Relaxed structures from a DFT study of interstitial H in amorphous Ga-Zn oxide (Ga:Zn = 1:1)

They can include metastable forms and reference structures, such as a clean host or a free molecule. Learned potentials proposed many of the starting structures, and made any amorphous part.

A periodic cell (Ga36HO90Zn36, charge -1), relaxed in r2SCAN:
163
Lattice="12.6926 0 0 0 12.6926 0 0 0 12.6926" pbc="T T T"
Zn 10.663 2.708 0.107
O 10.978 7.896 0.118
O 4.269 9.413 0.092
O 5.595 3.065 0.242
O 7.571 0.013 0.294
O 11.651 4.816 0.344
Ga 7.326 6.849 0.3
O 2.033 3.448 0.462
O 4.27 12.668 0.467
O 8.678 2.987 0.632
O 8.856 5.926 0.737
Ga 2.505 9.272 0.806
Zn 7.287 10.742 0.752
Ga 1.144 1.882 0.852
O 9.292 10.495 1.102
Ga 8.164 1.349 1.367
O 12.117 2.347 1.357
O 2.22 11.02 1.472
O 11.966 11.782 1.504
O 4.008 5.37 1.613
O 6.085 7.269 1.578
Ga 5.117 8.81 1.577
O 0.628 8.967 1.654
Ga 3.286 12.47 1.994
Ga 5.767 3.034 2.117
Ga 10.187 11.757 2.094
O 9.663 0.793 2.226
Zn 2.828 3.994 2.19
Zn 12.174 4.276 2.205
Zn 8.68 4.589 2.18
O 3.404 8.354 2.248
O 6.063 10.23 2.224
O 2.009 1.097 2.296
Ga 0.592 10.756 2.277
O 6.68 4.579 2.429
O 6.798 1.616 2.578
Ga 5.398 5.913 2.655
O 10.408 3.922 2.997
Ga 12.573 7.951 2.975
Zn 10.897 2.017 3.106
O 4.261 2.966 3.182
O 1.229 3.904 3.247
O 12.416 6.076 3.179
O 10.848 8.273 3.398
O 4.168 12.187 3.627
Zn 5.982 0.333 3.809
O 8.716 5.814 3.83
Zn 10.511 6.459 3.927
Ga 2.814 7.955 3.937
O 7.558 11.867 3.935
Zn 1.312 2.028 3.979
O 7.914 8.863 3.972
Ga 6.725 10.2 3.974
O 10.321 11.466 3.959
O 0.597 10.951 4.054
O 5.491 6.824 4.209
O 12.222 1.46 4.336
Ga 1.135 5.45 4.34
Zn 9.735 9.43 4.301
O 2.86 6.151 4.353
O 1 8.013 4.406
H 8.083 2.301 4.51
Zn 7.401 7.082 4.497
Zn 12.085 12.293 4.651
O 9.005 2.436 4.773
Zn 9.514 4.276 4.77
Ga 4.289 2.718 5.012
O 3.118 9.38 5.026
Ga 3.859 11.046 5.099
Ga 8.903 11.896 5.178
O 5.705 1.561 5.332
O 2.604 2.132 5.546
Zn 1.17 9.729 5.457
O 5.647 10.608 5.463
Zn 4.376 6.202 5.65
O 0.678 4.704 5.909
O 10.484 5.683 5.894
O 4.584 4.274 5.999
O 9.281 10.263 5.997
O 7.669 6.9 6.411
O 2.69 11.607 6.448
O 8.416 0.307 6.562
O 12.296 12.452 6.58
Zn 9.511 2.039 6.658
Ga 6.567 1.488 6.948
Zn 1.765 3.515 6.886
O 12.628 9.521 6.932
Zn 2.082 0.729 6.959
Zn 12.002 5.303 7.077
Ga 9.284 6.466 7.062
Ga 11.691 1.418 7.231
O 4.672 7.262 7.232
O 7.828 2.795 7.351
Zn 6.055 10.759 7.376
O 0.738 2.046 7.659
Ga 9.37 9.688 7.713
Ga 4.63 4.109 7.824
Ga 12.277 11.136 7.814
Zn 6.488 7.086 7.85
O 6.155 12.69 8.014
O 5.294 2.418 8.118
O 0.382 6.587 8.115
O 9.844 7.947 8.053
Ga 0.524 8.356 8.247
Ga 2.866 11.055 8.344
O 2.913 4.083 8.395
O 8.938 5.238 8.406
O 4.542 10.159 8.369
O 7.732 10.293 8.42
Zn 8.193 12.229 8.353
Ga 3.945 8.393 8.464
O 2.24 9.056 8.465
O 10.585 10.86 8.533
Ga 7.498 4.056 8.633
O 3.184 0.255 8.653
O 5.964 5.104 8.65
O 11.55 4.361 8.771
O 1.017 11.342 8.972
Ga 4.814 0.96 9.149
O 11.525 0.944 9.152
Zn 12.467 2.649 9.48
O 7.161 7.613 9.636
Zn 0.184 5.548 9.706
Ga 9.965 4.395 9.852
Zn 9.146 7.413 9.857
O 12.604 8.877 9.937
O 8.604 0.298 10.047
O 4.2 7.6 10.094
Ga 2.786 3.676 10.227
O 8.158 3.651 10.284
Zn 5.636 6.347 10.31
Zn 7.313 9.439 10.346
Zn 11.063 10.131 10.265
Ga 10.223 1.111 10.42
O 0.968 3.764 10.463
Zn 2.264 0.389 10.597
O 3.451 2.008 10.622
Ga 1.262 10.22 10.591
O 5.735 0.786 10.72
O 2.879 11.208 10.712
O 10.648 2.919 10.833
O 10.161 6.028 10.76
O 9.441 9.273 10.776
O 3.629 5.105 11.022
Zn 2.67 6.98 10.996
Ga 7.224 12.57 11.205
O 0.87 6.344 11.357
O 6.534 10.838 11.428
O 12.391 10.854 11.497
Zn 12.656 8.035 11.844
O 6.427 5.606 11.938
O 1.778 8.809 11.854
Zn 4.488 11.094 11.861
Zn 7.398 3.801 12.043
O 10.613 0.573 12.125
O 0.984 0.735 12.084
Zn 4.64 1.567 12.172
Zn 0.764 4.603 12.282
Ga 12.175 12.398 12.414
Zn 4.628 4.806 12.597
Ga 10.467 6.11 12.576
O 7.754 8.57 12.605
Ga 9.537 9.067 12.642

A periodic cell (Ga36HO90Zn36, charge -1), relaxed in HSE06:
163
Lattice="12.6926 0 0 0 12.6926 0 0 0 12.6926" pbc="T T T"
Zn 10.656 2.694 0.099
O 10.976 7.894 0.11
O 4.265 9.415 0.102
O 5.593 3.067 0.246
O 7.579 0.011 0.293
O 11.655 4.83 0.348
Ga 7.329 6.848 0.309
O 2.018 3.447 0.469
O 4.258 12.667 0.465
O 8.675 2.977 0.633
O 8.856 5.92 0.727
Ga 2.503 9.276 0.809
Zn 7.294 10.738 0.752
Ga 1.141 1.882 0.856
O 9.3 10.492 1.1
O 12.116 2.351 1.348
Ga 8.158 1.347 1.371
O 2.219 11.016 1.488
O 11.962 11.772 1.493
O 4.016 5.363 1.616
O 6.079 7.268 1.575
Ga 5.112 8.805 1.579
O 0.626 8.967 1.659
Ga 3.283 12.469 1.994
Ga 5.768 3.039 2.117
Ga 10.188 11.759 2.086
O 9.66 0.79 2.216
Zn 2.83 3.989 2.186
Zn 12.168 4.285 2.206
Zn 8.689 4.592 2.179
O 3.4 8.35 2.243
O 6.067 10.212 2.225
O 2.018 1.103 2.291
Ga 0.585 10.752 2.272
O 6.684 4.576 2.427
O 6.779 1.608 2.559
Ga 5.403 5.908 2.65
O 10.411 3.911 3.004
Ga 12.571 7.95 2.973
Zn 10.912 2.011 3.084
O 4.272 2.979 3.19
O 1.23 3.912 3.249
O 12.421 6.08 3.188
O 10.858 8.28 3.413
O 4.167 12.184 3.624
Zn 5.98 0.343 3.815
O 8.732 5.824 3.818
Zn 10.522 6.474 3.948
Ga 2.807 7.959 3.928
O 10.302 11.472 3.949
Zn 1.314 2.032 3.978
O 7.904 8.869 3.99
Ga 6.714 10.199 3.976
O 0.573 10.943 4.044
O 7.541 11.861 3.951
O 5.498 6.803 4.206
O 12.228 1.445 4.317
Ga 1.14 5.451 4.34
Zn 9.724 9.445 4.281
O 2.855 6.165 4.359
O 1 8.01 4.394
Zn 7.405 7.077 4.496
H 8.028 2.354 4.581
Zn 12.071 12.285 4.655
O 8.959 2.473 4.798
Zn 9.518 4.29 4.762
Ga 4.293 2.729 5.015
O 3.107 9.391 5.002
Ga 3.855 11.046 5.094
Ga 8.892 11.892 5.18
O 5.712 1.58 5.335
Zn 1.158 9.72 5.438
O 2.615 2.135 5.547
O 5.634 10.599 5.461
Zn 4.378 6.203 5.649
O 0.694 4.717 5.913
O 10.485 5.693 5.901
O 4.578 4.276 6.011
O 9.293 10.27 5.994
O 7.673 6.876 6.408
O 2.708 11.611 6.453
O 8.411 0.304 6.557
O 12.285 12.438 6.581
Zn 9.503 2.038 6.657
Zn 1.768 3.512 6.887
O 12.643 9.511 6.934
Zn 2.109 0.735 6.97
Ga 6.559 1.493 6.954
Zn 12.011 5.315 7.073
Ga 9.283 6.464 7.067
Ga 11.698 1.404 7.231
O 4.673 7.269 7.234
O 7.82 2.78 7.383
Zn 6.043 10.766 7.375
O 0.741 2.04 7.654
Ga 9.374 9.694 7.704
Ga 4.631 4.105 7.831
Zn 6.49 7.077 7.838
Ga 12.287 11.123 7.806
O 6.152 0.002 8.011
O 9.828 7.951 8.045
O 5.28 2.411 8.117
O 0.385 6.594 8.117
Ga 0.539 8.357 8.25
Ga 2.868 11.05 8.342
O 2.919 4.076 8.402
O 8.94 5.232 8.401
O 4.539 10.155 8.373
O 7.739 10.302 8.407
Zn 8.185 12.239 8.353
Ga 3.949 8.39 8.47
O 2.249 9.05 8.467
O 10.601 10.842 8.526
Ga 7.501 4.06 8.64
O 3.193 0.245 8.661
O 5.965 5.095 8.653
O 11.544 4.371 8.771
O 1.024 11.325 8.963
Ga 4.815 0.956 9.152
O 11.521 0.95 9.15
Zn 12.452 2.663 9.466
O 7.164 7.62 9.625
Zn 0.19 5.546 9.699
Ga 9.962 4.401 9.853
Zn 9.15 7.419 9.855
O 12.615 8.876 9.936
O 8.603 0.298 10.052
O 4.201 7.589 10.09
Ga 2.783 3.67 10.231
O 8.157 3.671 10.289
Zn 5.658 6.363 10.308
Zn 7.329 9.452 10.328
Zn 11.068 10.122 10.258
Ga 10.222 1.113 10.414
O 0.968 3.76 10.457
Zn 2.274 0.383 10.614
O 3.452 2.006 10.625
Ga 1.263 10.217 10.591
O 5.738 0.777 10.717
O 2.873 11.202 10.716
O 10.636 2.919 10.826
O 10.152 6.028 10.762
O 9.445 9.273 10.782
O 3.611 5.095 11.036
Zn 2.678 6.97 11.005
Ga 7.227 12.568 11.21
O 0.87 6.343 11.35
O 6.543 10.838 11.427
O 12.394 10.857 11.486
Zn 12.663 8.031 11.839
O 6.426 5.617 11.942
O 1.78 8.812 11.861
Zn 4.487 11.09 11.865
Zn 7.401 3.809 12.049
O 10.625 0.574 12.111
O 0.984 0.729 12.097
Zn 4.651 1.564 12.17
Zn 0.759 4.602 12.271
Ga 12.177 12.394 12.408
Zn 4.634 4.809 12.596
Ga 10.466 6.111 12.573
O 7.767 8.559 12.615
Ga 9.539 9.064 12.644
